Relaxed structures from a DFT study of randomly placed Ru vacancies in Ru2Al3 (I4/mmm); 6.0 per 100 lattice sites, or 15% of the Ru sites

They can include metastable forms, forms that only their symmetry keeps from distorting, and reference structures, such as a clean host or a free molecule. Many lattices were held, and may come from another functional. Learned potentials proposed many of the starting structures, and made any amorphous part.

A periodic cell (120 Al and 68 Ru atoms), relaxed in PBEsol with the lattice free:
188
Lattice="12.1917 -6.1171 -0.0012 -6.0785 -12.199 -0.0116 -0.0043 -0.0114 -14.3676" pbc="T T T"
Al 6.07 -12.199 -14.363
Al 9.138 -9.197 -14.366
Al 6.127 -6.089 -14.355
Al 3.113 -12.249 -14.332
Al 6.106 -9.197 -14.285
Al 3.059 -9.157 -14.236
Ru 4.611 -16.819 -12.943
Ru 7.622 -13.761 -12.907
Ru 1.5 -13.732 -12.945
Ru -4.574 -10.709 -12.894
Ru -1.487 -10.694 -12.921
Ru 1.55 -10.709 -12.874
Ru -1.469 -7.611 -12.935
Ru -1.515 -4.602 -12.864
Ru 4.581 -4.589 -12.853
Ru 7.669 -4.55 -12.851
Ru 1.52 -1.528 -12.892
Ru 4.557 -10.693 -12.772
Ru 7.599 -10.709 -12.81
Ru 4.55 -7.595 -12.82
Ru 7.637 -7.626 -12.846
Al 3.21 -15.131 -11.823
Al -3.014 -9.161 -11.73
Al 0.058 -9.085 -11.657
Al 0.1 -6.111 -11.674
Al 2.92 -6.075 -11.661
Al 0 -3.053 -11.688
Al 3.041 -3.056 -11.69
Al -0.024 -15.208 -11.629
Al 6.067 -15.245 -11.64
Al 6.046 -12.36 -11.593
Al -0.073 -12.291 -11.633
Al 3.085 -12.333 -11.603
Al -2.978 -12.249 -11.636
Al 2.964 -9.06 -11.601
Al 9.226 -9.106 -11.649
Al -3.032 -6.151 -11.577
Al 12.141 -6.162 -11.597
Al 9.23 -6.148 -11.621
Al 6.107 -9.123 -11.548
Al 6.149 -6.069 -11.539
Al 1.553 -13.795 -9.951
Al 1.506 -10.715 -10.047
Al 4.561 -10.727 -10.045
Al 7.634 -10.715 -10.017
Al -4.505 -10.646 -9.974
Al -1.557 -10.629 -9.957
Al -1.526 -7.679 -9.96
Al 4.546 -7.564 -10.014
Al 7.685 -7.623 -9.97
Al -1.498 -4.57 -9.988
Al 4.538 -4.571 -9.979
Al 7.728 -4.485 -9.953
Al 1.523 -1.563 -9.977
Al 4.558 -16.744 -9.939
Al 7.698 -13.859 -9.931
Al -1.541 -13.769 -9.865
Al 1.512 -7.544 -9.878
Al 1.514 -4.612 -9.858
Al 4.448 -13.913 -9.781
Al 10.679 -7.66 -9.844
Ru 6.091 -12.28 -8.755
Ru 6.086 -9.168 -8.756
Ru 0.026 -15.267 -8.676
Ru -6.059 -12.182 -8.698
Ru -3.045 -12.205 -8.686
Ru -0.002 -12.21 -8.713
Ru 3.028 -12.214 -8.719
Ru 0.029 -9.157 -8.71
Ru 3.065 -9.152 -8.743
Ru 9.126 -9.183 -8.65
Ru -3.04 -6.122 -8.73
Ru 6.131 -6.09 -8.735
Ru 9.159 -6.083 -8.666
Ru 6.135 -15.299 -8.642
Ru -0.039 -6.112 -8.626
Ru 3.069 -6.102 -8.617
Ru 0.005 -3.069 -8.635
Ru 3.026 -3.08 -8.617
Al 1.52 -10.699 -7.259
Al 4.599 -10.742 -7.318
Al 4.591 -16.831 -7.154
Al 1.515 -13.729 -7.187
Al 4.596 -13.733 -7.156
Al 7.621 -13.695 -7.168
Al -4.561 -10.721 -7.158
Al -1.521 -10.719 -7.196
Al 7.606 -10.715 -7.212
Al -1.55 -7.607 -7.182
Al 1.535 -7.627 -7.196
Al 4.605 -7.616 -7.242
Al 7.6 -7.64 -7.182
Al 10.678 -7.638 -7.15
Al 4.606 -4.595 -7.157
Al 7.596 -4.616 -7.158
Al 1.515 -1.523 -7.158
Al -1.486 -13.712 -7.148
Al -1.523 -4.599 -7.15
Al 1.518 -4.606 -7.123
Ru 3.083 -12.191 -5.756
Ru -0.025 -9.164 -5.782
Ru 6.095 -15.261 -5.684
Ru 0.041 -15.25 -5.655
Ru -3.02 -12.194 -5.655
Ru 6.066 -12.161 -5.687
Ru 9.132 -12.217 -5.659
Ru 9.129 -9.182 -5.662
Ru -3.056 -9.146 -5.665
Ru 3.084 -6.158 -5.659
Ru 3.057 -15.266 -5.646
Ru 0.062 -12.162 -5.643
Ru 6.051 -6.18 -5.636
Ru 0.04 -6.145 -5.621
Ru 9.11 -6.139 -5.65
Ru 0.014 -3.07 -5.633
Ru 3.071 -3.058 -5.642
Ru -0.004 -0.026 -5.633
Al 1.681 -10.532 -4.609
Al 4.534 -10.51 -4.618
Al 1.639 -7.793 -4.57
Al 4.586 -16.817 -4.401
Al -1.47 -13.703 -4.394
Al 1.573 -13.68 -4.387
Al 4.573 -13.689 -4.389
Al 7.578 -13.7 -4.393
Al -4.57 -10.68 -4.398
Al -1.487 -10.659 -4.382
Al 7.554 -10.64 -4.437
Al 4.533 -7.779 -4.42
Al 7.533 -7.74 -4.424
Al 10.65 -7.664 -4.395
Al -1.497 -7.641 -4.393
Al -1.506 -4.601 -4.375
Al 1.563 -4.612 -4.367
Al 4.568 -4.6 -4.363
Al 7.579 -4.631 -4.386
Al 1.542 -1.543 -4.396
Al 3.045 -15.28 -2.83
Al 6.092 -15.267 -2.816
Al 0.038 -15.248 -2.811
Al -3.038 -12.203 -2.806
Al 9.143 -12.213 -2.803
Al 0.123 -12.102 -2.787
Al 6.018 -12.1 -2.763
Al 9.118 -9.188 -2.797
Al -3.053 -9.12 -2.811
Al 0.106 -9.141 -2.766
Al 0.079 -6.188 -2.773
Al 6.038 -6.19 -2.784
Al 9.104 -6.152 -2.807
Al 0.013 -3.057 -2.791
Al 3.067 -3.044 -2.78
Al 0.009 -0.024 -2.789
Al 3.074 -12.048 -2.748
Al 3.022 -6.225 -2.73
Al 5.892 -9.281 -2.556
Al 3.004 -9.207 -2.547
Ru 4.551 -13.708 -1.557
Ru -4.56 -10.667 -1.561
Ru -1.486 -10.657 -1.571
Ru 7.599 -4.612 -1.557
Ru 4.575 -16.801 -1.544
Ru -1.466 -13.697 -1.542
Ru 1.576 -13.695 -1.532
Ru 7.578 -13.709 -1.542
Ru 7.61 -10.686 -1.5
Ru -1.479 -7.655 -1.523
Ru 7.585 -7.682 -1.497
Ru 10.654 -7.654 -1.518
Ru -1.504 -4.579 -1.527
Ru 1.542 -4.607 -1.521
Ru 4.566 -4.585 -1.51
Ru 1.536 -1.547 -1.461
Ru 4.513 -7.659 -1.353
Al 3.046 -15.295 -0.098
Al -6.07 -12.18 -0.059
Al 0.065 -12.129 -0.083
Al -3.051 -9.159 -0.061
Al 0 -6.071 -0.062
Al 6.114 -15.251 -0.045
Al -3.013 -12.162 -0.047
Al 9.137 -12.204 -0.029
Al 0.029 -9.193 -0.01
Al 9.105 -6.115 -0.034
Al 3.04 -6.043 -0.011
Al 0.01 -3.099 -0.005
Al 3.062 -3.073 -0.001
Al 6.103 -3.093 -0.04

A periodic cell (120 Al and 68 Ru atoms), relaxed in PBEsol with the lattice free:
188
Lattice="-12.198 0.0078 0.0053 -0.0061 0.0092 14.3711 -0.0097 15.257 0.01" pbc="T T T"
Al -9.136 0.028 0.036
Al -3.035 0.031 0.037
Al -6.11 3.02 0.005
Al -6.108 6.106 0.021
Al -3.054 6.137 0.019
Al -9.154 9.18 0.03
Al -9.125 12.184 0.043
Al -6.123 12.183 0.023
Al -3.058 12.172 0.01
Al -0.037 12.187 0.022
Al -6.144 0.053 0.109
Al -0.018 3.057 0.051
Al -2.981 3.155 0.139
Ru -10.7 1.556 1.527
Ru -4.542 1.559 1.54
Ru -10.671 4.594 1.459
Ru -7.616 4.598 1.5
Ru -4.603 4.586 1.524
Ru -10.707 7.617 1.461
Ru -7.631 7.632 1.479
Ru -1.529 7.625 1.486
Ru -1.552 10.638 1.533
Ru -10.689 10.672 1.534
Ru -4.589 10.685 1.493
Ru -10.676 13.727 1.518
Ru -7.64 13.728 1.528
Ru -4.59 13.749 1.511
Ru -1.534 13.732 1.473
Ru -1.534 1.544 1.559
Ru -7.622 1.566 1.551
Ru -7.614 10.636 1.565
Al -0.057 6.038 2.716
Al -9.158 6.125 2.678
Al -3.067 6.12 2.684
Al -6.031 9.034 2.737
Al -3.151 9.055 2.707
Al -9.149 0.022 2.791
Al -6.112 0.015 2.811
Al -9.173 3.114 2.81
Al -6.127 3.11 2.829
Al -2.961 3.191 2.765
Al -0.047 3.189 2.752
Al -6.066 6.188 2.761
Al -12.183 9.106 2.821
Al -9.179 9.104 2.813
Al -9.146 12.17 2.802
Al -6.108 12.194 2.798
Al -3.052 12.184 2.787
Al -0.034 12.186 2.782
Al -12.2 15.244 2.794
Al -3.055 15.24 2.812
Al -1.505 1.556 4.346
Al -10.686 1.554 4.373
Al -7.646 1.577 4.397
Al -4.562 1.587 4.36
Al -4.558 4.628 4.408
Al -1.564 7.587 4.423
Al -7.59 10.634 4.389
Al -4.602 10.62 4.416
Al -1.55 10.616 4.387
Al -10.702 10.681 4.395
Al -10.667 13.716 4.398
Al -7.659 13.71 4.39
Al -4.58 13.705 4.383
Al -1.529 13.718 4.386
Al -10.613 4.706 4.497
Al -7.702 4.681 4.477
Al -1.533 4.653 4.526
Al -10.621 7.515 4.494
Al -7.692 7.549 4.504
Al -4.564 7.625 4.55
Ru -12.188 0.01 5.628
Ru -6.101 0.011 5.604
Ru -3.059 0.011 5.599
Ru -12.193 3.085 5.703
Ru -9.18 3.067 5.69
Ru -6.099 3.086 5.706
Ru -3.032 3.067 5.681
Ru -6.096 6.095 5.745
Ru -12.185 9.124 5.683
Ru -9.168 9.169 5.68
Ru -9.157 12.184 5.668
Ru -6.108 12.208 5.67
Ru -3.059 12.187 5.653
Ru -0.018 12.191 5.652
Ru -9.151 15.262 5.669
Ru -3.072 6.097 5.819
Ru -0.008 6.107 5.777
Ru -6.143 9.121 5.784
Ru -3.055 9.148 5.751
Al -4.563 1.523 7.11
Al -1.496 1.504 7.056
Al -10.684 13.745 7.147
Al -4.579 13.727 7.116
Al -1.522 13.695 7.137
Al -7.634 1.523 7.162
Al -10.677 1.56 7.186
Al -10.68 4.549 7.23
Al -7.657 4.6 7.185
Al -4.558 4.552 7.234
Al -1.504 4.577 7.234
Al -10.658 7.649 7.223
Al -7.688 7.601 7.229
Al -1.528 7.657 7.235
Al -10.696 10.688 7.194
Al -7.656 10.692 7.196
Al -4.569 10.708 7.2
Al -1.548 10.69 7.204
Al -7.627 13.75 7.166
Al -4.591 7.616 7.268
Ru -2.983 0.037 8.549
Ru -0.026 0.034 8.622
Ru -9.141 0.051 8.67
Ru -9.106 3.047 8.749
Ru -6.074 3.015 8.676
Ru -9.187 6.05 8.736
Ru -6.115 9.175 8.724
Ru -0.024 9.182 8.722
Ru -12.207 12.221 8.681
Ru -6.133 12.233 8.697
Ru -9.143 12.257 8.669
Ru -3.099 12.276 8.73
Ru -12.186 6.104 8.755
Ru -3.027 6.065 8.763
Ru -3.088 9.161 8.763
Al -1.543 1.692 9.749
Al -4.711 13.966 9.748
Al -4.469 1.54 9.765
Al -10.746 1.557 9.946
Al -4.581 4.548 9.932
Al -7.508 4.623 9.946
Al -4.675 7.546 9.945
Al -7.639 7.621 9.886
Al -10.597 7.742 9.928
Al -10.603 10.668 9.931
Al -10.699 13.779 9.866
Al -7.533 1.443 9.994
Al -10.784 4.453 9.982
Al -1.523 4.469 9.99
Al -1.526 7.642 10.016
Al -7.719 10.671 9.953
Al -4.609 10.72 10.009
Al -1.541 10.755 10.021
Al -7.591 13.822 9.963
Al -1.531 13.777 9.993
Al -9.123 3.038 11.526
Al -0.007 0.015 11.649
Al -3.06 0.108 11.58
Al -5.996 2.989 11.624
Al -12.187 6.122 11.55
Al -9.157 6.089 11.551
Al -3.075 6.076 11.57
Al -12.186 9.199 11.577
Al -6.165 9.16 11.557
Al -3.073 9.168 11.555
Al -12.119 12.323 11.643
Al -9.212 12.312 11.634
Al -6.098 12.283 11.592
Al -3.16 12.327 11.594
Al -9.221 15.203 11.636
Al -6.102 6.082 11.701
Al -9.141 9.168 11.703
Al -3.063 2.884 11.821
Al -0.201 2.882 11.791
Al -5.888 15.265 11.824
Ru -7.595 1.497 12.843
Ru -10.727 4.531 12.819
Ru -1.546 7.639 12.843
Ru -4.601 10.704 12.835
Ru -1.538 10.759 12.812
Ru -10.67 1.521 12.882
Ru -7.616 4.539 12.859
Ru -1.554 4.583 12.911
Ru -10.682 7.631 12.868
Ru -7.628 7.628 12.919
Ru -4.592 7.648 12.864
Ru -10.688 10.727 12.904
Ru -7.64 10.739 12.874
Ru -7.59 13.77 12.905
Ru -1.614 13.805 12.862
Ru -4.542 4.552 12.953
Al -9.165 6.079 14.318
Al -0.013 6.096 14.34
Al -3.046 9.192 14.334
Al -0.019 0.048 14.37
Al -9.132 3.056 14.368
Al -6.122 9.192 14.358
Al -0.033 9.187 14.351

A periodic cell (120 Al and 68 Ru atoms), relaxed in PBEsol with the lattice free:
188
Lattice="12.1938 -6.1207 -0.0018 -6.0752 -12.1978 -0.0095 0.0016 -3.0614 -14.3891" pbc="T T T"
Al 0.029 -9.138 -14.386
Al 0.002 -3.082 -14.378
Al 0.012 -18.294 -14.346
Al 3.068 -18.325 -14.307
Al 6.114 -18.314 -14.327
Al 0.001 -15.321 -14.343
Al 3.04 -15.271 -14.321
Al 0.047 -12.163 -14.305
Al 3.022 -12.184 -14.34
Al 9.17 -9.175 -14.334
Ru -4.509 -13.753 -12.958
Ru 7.623 -13.765 -12.964
Ru -1.479 -13.738 -12.956
Ru 7.638 -16.79 -12.898
Ru 4.564 -13.755 -12.935
Ru -1.534 -10.662 -12.927
Ru 4.575 -10.711 -12.924
Ru 7.626 -10.695 -12.925
Ru 10.678 -10.698 -12.856
Ru 4.578 -7.654 -12.897
Ru -1.523 -7.624 -12.872
Ru 1.551 -7.626 -12.871
Ru 1.536 -4.585 -12.901
Ru 4.61 -19.857 -12.823
Ru 1.554 -16.783 -12.828
Ru 4.628 -16.79 -12.83
Ru 1.511 -13.764 -12.837
Ru 1.528 -10.685 -12.832
Ru 7.602 -7.634 -12.814
Al -0.112 -15.355 -11.658
Al -2.942 -15.33 -11.695
Al -3.024 -12.225 -11.742
Al 6.119 -12.227 -11.746
Al 3.141 -6.032 -11.697
Al 6.177 -18.364 -11.584
Al 3.078 -18.329 -11.572
Al 3.107 -15.257 -11.567
Al 6.149 -15.252 -11.586
Al -0.042 -12.194 -11.575
Al 3.084 -12.225 -11.584
Al 9.12 -12.213 -11.615
Al -0.02 -9.159 -11.596
Al 3.091 -9.178 -11.587
Al 6.089 -9.207 -11.604
Al 9.114 -9.206 -11.563
Al -3.067 -9.125 -11.591
Al 0.02 -6.103 -11.613
Al 6.008 -6.043 -11.646
Al 0.064 -3.047 -11.581
Al 1.511 -16.779 -10.005
Al 4.624 -16.824 -10.011
Al 1.511 -13.766 -10.033
Al -1.632 -10.75 -9.963
Al 1.532 -10.696 -10.034
Al 10.7 -10.69 -9.987
Al 10.69 -7.684 -9.988
Al -1.53 -7.599 -10
Al 1.563 -7.611 -10.013
Al 4.579 -7.612 -9.988
Al 7.573 -7.639 -10.005
Al 1.574 -4.604 -9.978
Al 7.738 -16.911 -9.916
Al -4.425 -13.679 -9.908
Al -1.608 -13.69 -9.931
Al 4.705 -13.653 -9.922
Al 7.555 -13.635 -9.929
Al 4.662 -10.767 -9.948
Al 7.537 -10.772 -9.907
Al 4.561 -4.598 -9.848
Ru 3.058 -12.24 -8.767
Ru -0.022 -9.178 -8.765
Ru 3.059 -9.181 -8.753
Ru 3.066 -18.329 -8.745
Ru 6.128 -18.345 -8.688
Ru 3.095 -15.276 -8.691
Ru 6.131 -15.306 -8.729
Ru 0.016 -15.233 -8.666
Ru -0.015 -12.217 -8.744
Ru 9.166 -12.2 -8.706
Ru 6.091 -9.161 -8.689
Ru 9.128 -9.176 -8.713
Ru -3.066 -9.121 -8.707
Ru 0.021 -6.121 -8.699
Ru 3.052 -6.131 -8.65
Ru 6.104 -6.108 -8.655
Ru 0.05 -3.053 -8.71
Ru -3.015 -15.271 -8.636
Al 1.533 -16.811 -7.265
Al 4.608 -16.829 -7.254
Al 1.582 -13.75 -7.271
Al 4.61 -13.715 -7.263
Al 7.601 -13.705 -7.262
Al -1.561 -10.738 -7.301
Al 1.545 -10.687 -7.288
Al 4.572 -10.701 -7.254
Al -4.538 -13.706 -7.163
Al -1.566 -13.726 -7.209
Al -4.536 -10.7 -7.201
Al 7.636 -10.703 -7.189
Al 7.648 -7.666 -7.188
Al 10.662 -7.686 -7.211
Al -1.501 -7.609 -7.209
Al 1.506 -7.644 -7.211
Al 4.578 -7.627 -7.189
Al -1.518 -4.577 -7.185
Al 1.51 -4.593 -7.161
Al 4.572 -4.598 -7.139
Ru 0.041 -12.277 -5.81
Ru 3.04 -12.269 -5.766
Ru 6.049 -12.227 -5.752
Ru -3.008 -9.19 -5.763
Ru 3.037 -9.157 -5.779
Ru 6.101 -18.244 -5.688
Ru 9.104 -12.302 -5.668
Ru 6.102 -9.178 -5.681
Ru 9.14 -9.189 -5.653
Ru -0.013 -6.128 -5.655
Ru 6.152 -6.084 -5.672
Ru -0.028 -3.023 -5.656
Ru -2.976 -12.167 -5.614
Ru 3.038 -6.127 -5.632
Ru 3.055 -3.035 -5.646
Al 7.469 -13.901 -4.623
Al -1.29 -10.552 -4.627
Al 1.479 -10.639 -4.6
Al 1.641 -16.757 -4.521
Al 4.589 -16.678 -4.456
Al 1.538 -13.782 -4.455
Al 4.501 -10.699 -4.518
Al 10.596 -7.547 -4.475
Al -1.391 -13.787 -4.44
Al 4.565 -13.786 -4.439
Al -4.551 -13.695 -4.374
Al 7.602 -10.741 -4.376
Al -4.589 -10.586 -4.411
Al 1.458 -7.762 -4.439
Al -1.472 -7.726 -4.419
Al 4.566 -7.671 -4.383
Al 7.667 -7.601 -4.428
Al -1.555 -4.622 -4.379
Al 1.503 -4.568 -4.394
Al 4.638 -4.537 -4.442
Al 6.087 -18.278 -2.822
Al 9.073 -12.35 -2.784
Al -2.927 -12.103 -2.811
Al 0.051 -12.132 -2.774
Al 3.038 -12.131 -2.764
Al -3.025 -9.161 -2.751
Al 6.068 -9.204 -2.783
Al 9.156 -9.147 -2.818
Al 0.013 -6.144 -2.815
Al 3.044 -6.115 -2.831
Al 6.13 -6.074 -2.809
Al 3.069 -3.061 -2.819
Al -0.027 -3.024 -2.811
Al 0.125 -15.28 -2.694
Al 3.049 -15.289 -2.69
Al 6.069 -12.248 -2.704
Al 3.032 -9.279 -2.73
Al 9.163 -6.03 -2.671
Al 6.188 -15.107 -2.598
Al 0.01 -9.339 -2.582
Ru -1.462 -13.709 -1.554
Ru 7.62 -10.714 -1.559
Ru 4.555 -7.657 -1.556
Ru -1.538 -4.601 -1.555
Ru 1.524 -4.584 -1.554
Ru 1.564 -1.496 -1.566
Ru 1.542 -13.671 -1.453
Ru -4.547 -10.668 -1.529
Ru -1.497 -7.661 -1.51
Ru 1.529 -7.691 -1.51
Ru 7.619 -7.632 -1.537
Ru 10.677 -7.621 -1.505
Ru 4.591 -4.566 -1.51
Ru 4.634 -16.741 -1.433
Ru 4.514 -13.699 -1.435
Ru 7.631 -4.586 -1.376
Al -3.035 -9.15 -0.06
Al 6.091 -9.164 -0.06
Al -2.992 -12.211 -0.049
Al 6.102 -12.217 -0.014
Al 9.169 -9.157 -0.019
Al -3.032 -6.094 -0.022
Al 3.028 -6.11 -0.016
Al 6.09 -6.13 -0.004
Al 0.009 -3.056 -0.024
Al 3.044 -3.051 -0.028
